Relaxed structures from a DFT study of Cu on Si's site in SiC (P63mc)

They can include metastable forms and reference structures, such as a clean host or a free molecule. Learned potentials proposed many of the starting structures, and made any amorphous part.

A periodic cell (C80CuSi79, charge +1, net moment 2 μB), relaxed in HSE06:
160
Lattice="-6.1558 10.6622 0 7.6948 -2.6655 -10.0772 -12.3116 -5.3311 0" pbc="T T T"
Si -0.004 -5.325 -10.072
Si 1.538 -2.659 -10.075
Si -6.162 -0.005 -10.076
Si -3.075 -0.006 -10.072
Si 0.005 -0.004 -10.075
Si -1.522 2.647 -10.076
Si -7.703 2.663 -10.076
Si -4.641 2.652 -10.063
Si 0 5.331 -10.073
Si -3.085 5.355 -10.075
C -6.155 -5.33 -8.194
C -3.077 -5.331 -8.193
C -7.697 -2.664 -8.193
C -4.616 -2.664 -8.193
C -1.538 -2.665 -8.19
C 1.539 -2.664 -8.187
C 4.618 -2.665 -8.189
C -9.235 0 -8.189
C -6.159 0 -8.191
C -3.076 0 -8.189
C 0.002 -0.001 -8.187
C 3.079 0.001 -8.189
C -10.773 2.663 -8.193
C -7.697 2.663 -8.191
C -4.624 2.662 -8.177
C -1.538 2.663 -8.184
C 1.539 2.665 -8.189
C -6.155 5.333 -8.189
C -3.079 5.334 -8.183
C -0.001 5.331 -8.188
Si -4.615 -6.223 -7.572
Si -6.158 -3.55 -7.572
Si -3.076 -3.553 -7.567
Si 0 -3.552 -7.557
Si -7.697 -0.889 -7.56
Si -4.618 -0.886 -7.568
Si -1.537 -0.889 -7.558
Si 1.541 -0.887 -7.557
Si 4.619 -0.886 -7.568
Si -9.236 1.776 -7.56
Si -6.163 1.773 -7.554
Si -3.079 1.775 -7.557
Si 0.005 1.774 -7.556
Si 3.078 1.778 -7.56
Si -7.693 4.441 -7.568
Si -4.619 4.444 -7.556
Si -1.538 4.443 -7.559
Si 1.539 4.442 -7.558
Si -3.078 7.115 -7.556
Si 0.001 7.107 -7.56
C -7.695 -6.219 -5.664
C -9.233 -3.552 -5.664
C -3.076 -3.553 -5.671
C -6.158 -3.548 -5.676
C -10.773 -0.888 -5.664
C -7.695 -0.888 -5.664
C -4.617 -0.878 -5.676
C -1.538 -0.889 -5.663
C 1.542 -0.887 -5.662
C -12.31 1.777 -5.664
C -9.234 1.777 -5.664
C -6.157 1.777 -5.662
C -3.078 1.777 -5.663
C 0.001 1.777 -5.662
C -10.769 4.438 -5.676
C -7.686 4.438 -5.676
C -4.615 4.444 -5.663
C -1.539 4.443 -5.664
C -6.155 7.11 -5.662
C -3.075 7.111 -5.661
Si -6.137 -5.32 -5.082
Si -4.617 -2.663 -5.074
Si -9.231 5.329 -5.074
Si -9.232 -5.325 -5.042
Si -7.698 -2.662 -5.044
Si -1.538 -2.665 -5.043
Si -9.235 0 -5.041
Si -6.158 0.001 -5.042
Si -3.077 0 -5.044
Si 0.002 0.001 -5.041
Si -13.844 2.665 -5.042
Si -10.772 2.661 -5.044
Si -7.695 2.664 -5.042
Si -4.617 2.666 -5.041
Si -1.539 2.666 -5.041
Si 1.538 2.667 -5.041
Si -6.154 5.332 -5.044
Si -3.076 5.332 -5.041
Si 0 5.329 -5.042
Si -4.615 7.999 -5.039
C -9.229 -5.332 -3.153
C -10.775 -2.665 -3.151
C -7.702 -2.657 -3.152
C -4.642 -2.552 -3.207
C -12.313 -0.003 -3.152
C -9.235 0 -3.151
C -6.16 0.012 -3.153
C -3.081 0.002 -3.154
C 0.003 -0.001 -3.151
C -13.849 2.671 -3.153
C -10.769 2.655 -3.152
C -7.687 2.656 -3.153
C -4.616 2.667 -3.152
C -1.541 2.664 -3.152
C -12.395 5.284 -3.194
C -9.146 5.252 -3.207
C -6.154 5.328 -3.154
C -3.078 5.334 -3.153
C -7.694 7.996 -3.151
C -4.614 7.999 -3.15
Si -10.776 -4.436 -2.516
Si -7.706 -4.409 -2.497
Si -12.314 -1.779 -2.52
Si -9.243 -1.772 -2.518
Si -6.18 -1.759 -2.51
Si -3.062 -1.776 -2.508
Si -13.847 0.883 -2.516
Si -10.773 0.878 -2.519
Si -7.699 0.886 -2.516
Si -4.619 0.891 -2.518
Si -1.535 0.89 -2.518
Si -12.289 3.528 -2.496
Si -9.231 3.524 -2.51
Si -15.387 3.556 -2.515
Si -6.155 3.551 -2.517
Si -3.077 3.554 -2.52
Cu -10.741 6.237 -2.516
Si -7.685 6.232 -2.508
Si -4.613 6.223 -2.517
Si -6.151 8.887 -2.518
C -10.775 -4.443 -0.626
C -12.312 -1.777 -0.627
C -9.235 -1.777 -0.625
C -6.162 -1.77 -0.624
C -13.851 0.887 -0.626
C -10.773 0.887 -0.626
C -7.696 0.888 -0.624
C -4.617 0.889 -0.624
C -1.539 0.888 -0.627
C -12.312 3.548 -0.618
C -9.231 3.545 -0.624
C -15.39 3.554 -0.625
C -6.156 3.553 -0.624
C -3.078 3.554 -0.627
C -13.856 6.223 -0.618
C -7.694 6.218 -0.623
C -4.617 6.22 -0.626
C -9.234 8.886 -0.623
C -6.158 8.883 -0.625
C -10.783 6.214 -0.507
Si -10.774 -2.665 -0.004
Si -12.312 -0.001 -0.004
Si -9.234 0 0
Si -3.078 0.005 -0.001
Si -0.002 -0.002 -0.003
Si -4.616 2.667 -0.002
Si -1.539 2.666 -0.006
Si -6.152 5.329 0.001
Si -3.08 5.33 -0.004
Si -4.619 7.996 0

A periodic cell (C80CuSi79, charge -1, net moment 2 μB), relaxed in HSE06:
160
Lattice="-6.1558 10.6622 0 7.6948 -2.6655 -10.0772 -12.3116 -5.3311 0" pbc="T T T"
Si -4.597 2.677 -10.061
Si -1.558 2.677 -10.06
Si -3.077 5.308 -10.061
C -6.156 -5.331 -8.197
C -3.076 -5.332 -8.197
C -7.695 -2.665 -8.195
C -4.616 -2.663 -8.197
C -1.537 -2.664 -8.194
C 1.54 -2.664 -8.189
C 4.616 -2.666 -8.194
C -9.235 0 -8.19
C -6.16 0.001 -8.194
C -3.076 0.003 -8.194
C 0.001 0 -8.188
C 3.076 0.001 -8.195
C -10.774 2.664 -8.194
C -7.697 2.662 -8.194
C -4.632 2.657 -8.163
C -1.523 2.657 -8.161
C 1.541 2.665 -8.188
C -6.152 5.332 -8.194
C -3.077 5.348 -8.162
C -0.001 5.331 -8.188
Si -4.616 -6.22 -7.565
Si -6.155 -3.553 -7.565
Si -3.076 -3.553 -7.565
Si 0.001 -3.555 -7.561
Si -7.694 -0.889 -7.561
Si -4.616 -0.882 -7.568
Si -1.54 -0.887 -7.56
Si 1.538 -0.889 -7.56
Si 4.614 -0.891 -7.569
Si -9.234 1.778 -7.561
Si -3.078 1.781 -7.554
Si 3.079 1.777 -7.561
Si -7.689 4.44 -7.568
Si -4.614 4.441 -7.554
Si -1.542 4.441 -7.553
Si 1.537 4.442 -7.559
Si -0.002 7.108 -7.56
Si -6.16 1.775 -7.549
Si 0.004 1.775 -7.547
Si -3.078 7.112 -7.548
C -7.702 -6.223 -5.686
C -9.232 -3.554 -5.665
C -6.157 -3.553 -5.679
C -3.076 -3.553 -5.678
C -10.772 -0.889 -5.663
C -7.695 -0.89 -5.665
C -4.617 -0.879 -5.685
C -1.539 -0.888 -5.664
C 1.538 -0.888 -5.664
C -12.312 1.779 -5.664
C -9.235 1.777 -5.665
C -6.162 1.773 -5.656
C -3.077 1.777 -5.657
C 0.006 1.774 -5.653
C -10.773 4.441 -5.678
C -7.687 4.438 -5.684
C -4.617 4.443 -5.658
C -1.537 4.444 -5.656
C -6.156 7.108 -5.665
C -3.078 7.113 -5.655
Si -6.156 -5.33 -5.052
Si -4.616 -2.664 -5.052
Si -9.233 5.332 -5.052
Si -10.769 -2.667 -5.037
Si -7.689 -2.668 -5.041
Si -1.543 -2.668 -5.041
Si -12.311 0.002 -5.039
Si -9.232 0.001 -5.04
Si -6.154 -0.003 -5.039
Si -3.082 -0.002 -5.041
Si 0 -0.002 -5.037
Si 3.081 -0.002 -5.043
Si -13.85 2.672 -5.039
Si -10.773 2.672 -5.041
Si -7.697 2.669 -5.039
Si -4.62 2.664 -5.039
Si -1.537 2.665 -5.038
Si -6.159 5.329 -5.04
Si -3.078 5.333 -5.038
Si -4.618 7.998 -5.038
C -9.241 -5.33 -3.153
C -7.695 -2.665 -3.153
C -4.617 -2.57 -3.216
C -12.309 0.001 -3.15
C -9.234 0 -3.151
C -3.074 0.005 -3.151
C -13.853 2.66 -3.15
C -10.772 2.666 -3.152
C -12.395 5.284 -3.217
C -9.15 5.284 -3.215
C -6.149 5.332 -3.15
C -7.694 7.997 -3.152
C -10.771 -2.665 -3.149
C -6.16 0.002 -3.15
C -0.002 -0.001 -3.149
C -7.694 2.662 -3.15
C -4.618 2.665 -3.149
C -1.537 2.668 -3.149
C -3.076 5.33 -3.149
C -4.618 7.997 -3.149
Si -10.774 -4.444 -2.521
Si -7.683 -4.444 -2.522
Si -12.31 -1.775 -2.521
Si -9.229 -1.778 -2.521
Si -6.148 -1.788 -2.52
Si -3.085 -1.787 -2.521
Si -13.85 0.889 -2.521
Si -10.771 0.893 -2.521
Si -7.694 0.889 -2.52
Si -4.618 0.885 -2.522
Si -1.54 0.889 -2.521
Si -15.388 3.555 -2.523
Si -12.306 3.566 -2.521
Si -9.239 3.566 -2.519
Si -6.159 3.556 -2.522
Si -3.079 3.553 -2.522
Cu -10.774 6.22 -2.466
Si -7.706 6.219 -2.519
Si -4.616 6.22 -2.52
Si -6.16 8.883 -2.519
C -10.773 -4.444 -0.627
C -12.311 -1.776 -0.628
C -9.231 -1.777 -0.627
C -6.15 -1.78 -0.624
C -13.851 0.889 -0.627
C -10.771 0.891 -0.627
C -7.693 0.89 -0.625
C -4.617 0.888 -0.626
C -1.54 0.888 -0.626
C -15.391 3.554 -0.628
C -12.311 3.559 -0.624
C -9.233 3.56 -0.624
C -6.157 3.555 -0.626
C -3.079 3.554 -0.627
C -13.847 6.217 -0.625
C -7.698 6.218 -0.622
C -4.618 6.22 -0.625
C -9.237 8.882 -0.624
C -6.158 8.883 -0.625
C -10.771 6.219 -0.47
Si -10.77 -2.665 -0.006
Si -7.686 -2.669 -0.007
Si -12.31 0.003 -0.006
Si -9.231 0.001 -0.005
Si -6.154 -0.006 -0.004
Si -3.08 -0.008 -0.006
Si 0 -0.002 -0.005
Si -13.847 2.671 -0.006
Si -10.771 2.675 -0.007
Si -7.699 2.67 -0.003
Si -4.62 2.665 -0.006
Si -1.539 2.665 -0.006
Si -15.383 5.331 -0.006
Si -6.162 5.333 -0.003
Si -3.078 5.332 -0.005
Si -7.702 7.992 -0.004
Si -4.618 7.997 -0.003

A periodic cell (C80CuSi79, charge -2, net moment 1 μB), relaxed in HSE06:
160
Lattice="-6.1558 10.6622 0 7.6948 -2.6655 -10.0772 -12.3116 -5.3311 0" pbc="T T T"
Si -4.596 2.678 -10.073
Si -1.56 2.682 -10.071
Si -3.075 5.293 -10.076
C -6.157 -5.331 -8.193
C -3.077 -5.331 -8.193
C -7.694 -2.667 -8.191
C -4.616 -2.664 -8.194
C -1.537 -2.664 -8.194
C 1.54 -2.666 -8.191
C 4.616 -2.668 -8.195
C -9.235 0 -8.188
C -6.162 -0.001 -8.194
C -3.076 0.004 -8.196
C 0.002 0 -8.189
C 3.075 0 -8.196
C -10.775 2.667 -8.188
C -7.699 2.661 -8.192
C -4.636 2.654 -8.165
C -1.52 2.657 -8.163
C 1.542 2.664 -8.186
C -6.152 5.331 -8.196
C -3.076 5.345 -8.168
C 0 5.331 -8.188
Si -6.154 -3.555 -7.553
Si -3.075 -3.553 -7.557
Si 0.001 -3.557 -7.561
Si -7.694 -0.89 -7.557
Si -4.616 -0.88 -7.566
Si -1.541 -0.886 -7.561
Si 1.537 -0.891 -7.56
Si 4.612 -0.893 -7.563
Si -9.236 1.78 -7.556
Si -3.078 1.783 -7.558
Si 3.079 1.775 -7.557
Si -7.688 4.44 -7.563
Si -4.613 4.438 -7.558
Si -1.541 4.44 -7.556
Si 1.537 4.442 -7.558
Si -3.078 7.107 -7.551
Si -0.002 7.109 -7.557
Si -4.617 -6.216 -7.548
Si -6.16 1.775 -7.548
Si 0.003 1.775 -7.548
C -7.707 -6.225 -5.688
C -9.233 -3.556 -5.663
C -6.156 -3.553 -5.67
C -3.073 -3.551 -5.675
C -10.772 -0.888 -5.661
C -7.696 -0.89 -5.663
C -4.617 -0.877 -5.687
C -1.54 -0.887 -5.665
C 1.534 -0.89 -5.665
C -12.312 1.781 -5.662
C -9.237 1.78 -5.662
C -6.163 1.773 -5.655
C -3.075 1.778 -5.659
C 0.007 1.774 -5.652
C -7.685 4.439 -5.684
C -4.614 4.442 -5.66
C -1.534 4.445 -5.657
C -10.773 4.45 -5.661
C -6.155 7.107 -5.666
C -3.079 7.111 -5.656
Si -6.167 -5.329 -5.009
Si -10.768 -2.667 -5.035
Si -7.687 -2.671 -5.034
Si -4.613 -2.663 -5.034
Si -1.543 -2.669 -5.037
Si -12.31 0.006 -5.037
Si -9.232 0.004 -5.037
Si -6.152 -0.004 -5.036
Si -3.083 -0.001 -5.038
Si -0.002 -0.003 -5.035
Si 3.078 -0.005 -5.036
Si -13.853 2.673 -5.034
Si -10.774 2.682 -5.031
Si -7.696 2.672 -5.035
Si -4.619 2.663 -5.04
Si -1.537 2.666 -5.038
Si -9.226 5.339 -5.018
Si -6.157 5.328 -5.036
Si -3.077 5.331 -5.038
Si -4.619 7.996 -5.037
C -7.698 -2.669 -3.151
C -4.601 -2.568 -3.213
C -12.447 5.277 -3.198
C -9.113 5.304 -3.198
C -7.686 7.999 -3.153
C -9.269 -5.328 -3.149
C -10.772 -2.662 -3.147
C -12.305 0.006 -3.148
C -9.234 0.004 -3.149
C -6.161 -0.001 -3.148
C -3.069 0.011 -3.149
C -0.01 0.001 -3.147
C -13.861 2.647 -3.147
C -10.775 2.681 -3.147
C -7.692 2.66 -3.147
C -4.616 2.662 -3.149
C -1.533 2.671 -3.148
C -6.126 5.335 -3.148
C -3.07 5.325 -3.148
C -4.618 7.996 -3.148
Si -7.692 -4.464 -2.529
Si -10.784 -4.444 -2.521
Si -12.307 -1.77 -2.52
Si -9.225 -1.778 -2.521
Si -6.133 -1.802 -2.531
Si -3.089 -1.793 -2.532
Si -13.85 0.888 -2.521
Si -10.769 0.908 -2.521
Si -7.69 0.891 -2.523
Si -4.617 0.88 -2.525
Si -1.543 0.891 -2.521
Si -15.391 3.557 -2.525
Si -12.327 3.589 -2.528
Si -9.23 3.595 -2.526
Si -6.157 3.559 -2.525
Si -3.078 3.551 -2.522
Cu -10.775 6.214 -2.52
Si -7.696 6.211 -2.527
Si -4.607 6.217 -2.521
Si -6.161 8.883 -2.52
C -10.777 -4.442 -0.624
C -12.311 -1.775 -0.626
C -9.232 -1.776 -0.625
C -6.149 -1.784 -0.629
C -13.851 0.887 -0.625
C -10.771 0.893 -0.626
C -7.691 0.888 -0.625
C -4.617 0.886 -0.627
C -1.541 0.889 -0.624
C -15.392 3.554 -0.628
C -12.316 3.556 -0.624
C -9.23 3.56 -0.625
C -6.155 3.555 -0.627
C -3.078 3.553 -0.625
C -13.855 6.215 -0.625
C -7.691 6.218 -0.623
C -4.614 6.219 -0.623
C -9.235 8.88 -0.629
C -6.156 8.886 -0.623
C -10.773 6.207 -0.471
Si -10.77 -2.665 -0.002
Si -7.684 -2.674 -0.012
Si -12.309 0.004 -0.003
Si -9.231 0.002 -0.005
Si -6.154 -0.013 -0.008
Si -3.081 -0.014 -0.008
Si -0.002 0 0
Si -13.847 2.672 -0.007
Si -10.772 2.681 -0.012
Si -7.701 2.671 -0.006
Si -4.621 2.663 -0.006
Si -1.538 2.665 -0.001
Si -15.384 5.332 -0.005
Si -6.162 5.334 -0.003
Si -3.077 5.331 -0.001
Si -7.702 7.991 -0.008
Si -4.617 7.998 -0.003

A periodic cell (C80CuSi79, charge -3), relaxed in HSE06:
160
Lattice="-6.1558 10.6622 0 7.6948 -2.6655 -10.0772 -12.3116 -5.3311 0" pbc="T T T"
C -6.157 -5.33 -8.191
C -3.081 -5.336 -8.196
C -7.695 -2.664 -8.192
C -4.615 -2.665 -8.193
C -1.534 -2.665 -8.199
C 4.617 -2.665 -8.19
C 1.54 -2.645 -8.168
C -9.232 -0.001 -8.19
C -6.154 0.003 -8.193
C -3.077 0.001 -8.192
C 0.001 0.002 -8.189
C 3.077 0 -8.195
C -10.773 2.665 -8.19
C -7.701 2.665 -8.197
C -4.614 2.67 -8.199
C -1.537 2.666 -8.188
C 1.536 2.667 -8.197
C -6.174 5.321 -8.169
C -3.059 5.323 -8.167
C 0.004 5.33 -8.187
Si -4.617 -6.217 -7.557
Si -3.069 -3.558 -7.563
Si 0.006 -3.558 -7.562
Si -1.538 -0.892 -7.56
Si 4.614 -0.888 -7.558
Si -9.231 1.777 -7.557
Si -6.154 1.788 -7.562
Si -3.081 1.78 -7.559
Si -0.002 1.776 -7.559
Si 3.074 1.774 -7.561
Si 1.541 4.442 -7.557
Si -4.617 4.45 -7.562
Si -3.083 7.106 -7.561
Si -0.003 7.108 -7.56
Si -6.154 -3.551 -7.546
Si -7.69 -0.888 -7.545
Si -4.617 -0.888 -7.547
Si 1.539 -0.888 -7.549
Si -7.697 4.442 -7.549
Si -1.538 4.442 -7.549
C -7.696 -6.217 -5.664
C -9.245 -3.559 -5.69
C -6.155 -3.553 -5.666
C -3.067 -3.56 -5.691
C -10.77 -0.89 -5.663
C -7.693 -0.888 -5.666
C -4.616 -0.888 -5.668
C -1.539 -0.889 -5.665
C 1.538 -0.884 -5.655
C -12.31 1.777 -5.662
C -9.234 1.775 -5.664
C -6.156 1.79 -5.691
C -3.08 1.778 -5.664
C -0.004 1.777 -5.664
C -10.774 4.443 -5.664
C -7.702 4.438 -5.657
C -4.613 4.445 -5.661
C -1.531 4.44 -5.652
C -6.153 7.108 -5.662
C -3.073 7.111 -5.659
Si -9.235 -5.321 -5.031
Si -6.156 -5.316 -5.03
Si -10.767 -2.67 -5.034
Si -7.695 -2.665 -4.997
Si -4.614 -2.664 -4.998
Si -1.544 -2.671 -5.035
Si -12.305 -0.002 -5.035
Si -9.221 -0.006 -5.03
Si -6.154 0.002 -4.998
Si -3.089 -0.006 -5.032
Si -0.004 -0.001 -5.036
Si -13.849 2.671 -5.038
Si -10.768 2.668 -5.036
Si -7.688 2.662 -5.03
Si -4.625 2.664 -5.034
Si -1.543 2.662 -5.034
Si -9.234 5.339 -5.031
Si -6.159 5.329 -5.041
Si -3.076 5.332 -5.039
Si -4.617 7.998 -5.039
C -7.829 -2.742 -3.203
C -4.486 -2.737 -3.204
C -9.233 -0.001 -3.151
C -3.078 0.001 -3.151
C -6.153 0.149 -3.204
C -12.311 5.334 -3.151
C -9.243 -5.357 -3.146
C -10.802 -2.661 -3.148
C -12.31 0.002 -3.147
C -0.003 0 -3.148
C -13.844 2.668 -3.149
C -10.773 2.665 -3.149
C -7.71 2.675 -3.145
C -4.601 2.688 -3.147
C -1.549 2.666 -3.146
C -9.231 5.314 -3.145
C -6.155 5.329 -3.15
C -3.069 5.341 -3.148
C -7.666 8.002 -3.147
C -4.609 7.989 -3.148
Si -10.769 -4.439 -2.528
Si -7.697 -4.404 -2.534
Si -12.319 -1.781 -2.523
Si -9.204 -1.798 -2.534
Cu -6.157 -1.778 -2.523
Si -3.108 -1.797 -2.535
Si -13.844 0.895 -2.521
Si -10.758 0.884 -2.523
Si -7.657 0.869 -2.534
Si -4.65 0.872 -2.535
Si -1.553 0.881 -2.523
Si -6.159 3.544 -2.528
Si -15.39 3.551 -2.523
Si -12.306 3.571 -2.523
Si -9.227 3.558 -2.525
Si -3.083 3.56 -2.523
Si -7.703 6.223 -2.529
Si -4.619 6.216 -2.524
Si -10.77 6.263 -2.535
Si -6.15 8.882 -2.524
C -10.774 -4.443 -0.63
C -12.314 -1.777 -0.625
C -9.235 -1.78 -0.628
C -13.849 0.891 -0.626
C -10.77 0.889 -0.626
C -7.69 0.889 -0.627
C -4.618 0.889 -0.628
C -1.54 0.888 -0.624
C -15.389 3.552 -0.625
C -12.31 3.557 -0.626
C -9.232 3.555 -0.623
C -6.156 3.554 -0.627
C -3.078 3.557 -0.624
C -13.853 6.221 -0.627
C -10.769 6.224 -0.627
C -7.695 6.221 -0.627
C -4.617 6.219 -0.626
C -9.232 8.884 -0.626
C -6.153 8.885 -0.624
C -6.155 -1.777 -0.467
Si -10.762 -2.663 -0.01
Si -7.663 -2.647 -0.009
Si -15.388 0 0
Si -12.307 0.001 -0.001
Si -9.218 -0.007 -0.016
Si -6.155 -0.037 -0.009
Si -3.091 -0.007 -0.014
Si 0 0.002 -0.006
Si -13.847 2.67 -0.001
Si -10.77 2.667 -0.005
Si -7.694 2.654 -0.008
Si -4.62 2.652 -0.009
Si -1.54 2.665 -0.002
Si -15.382 5.34 -0.01
Si -12.309 5.349 -0.016
Si -9.244 5.338 -0.008
Si -6.161 5.329 -0.008
Si -10.804 8.016 -0.009
Si -7.706 8.001 -0.008
Si -4.615 7.998 -0.001
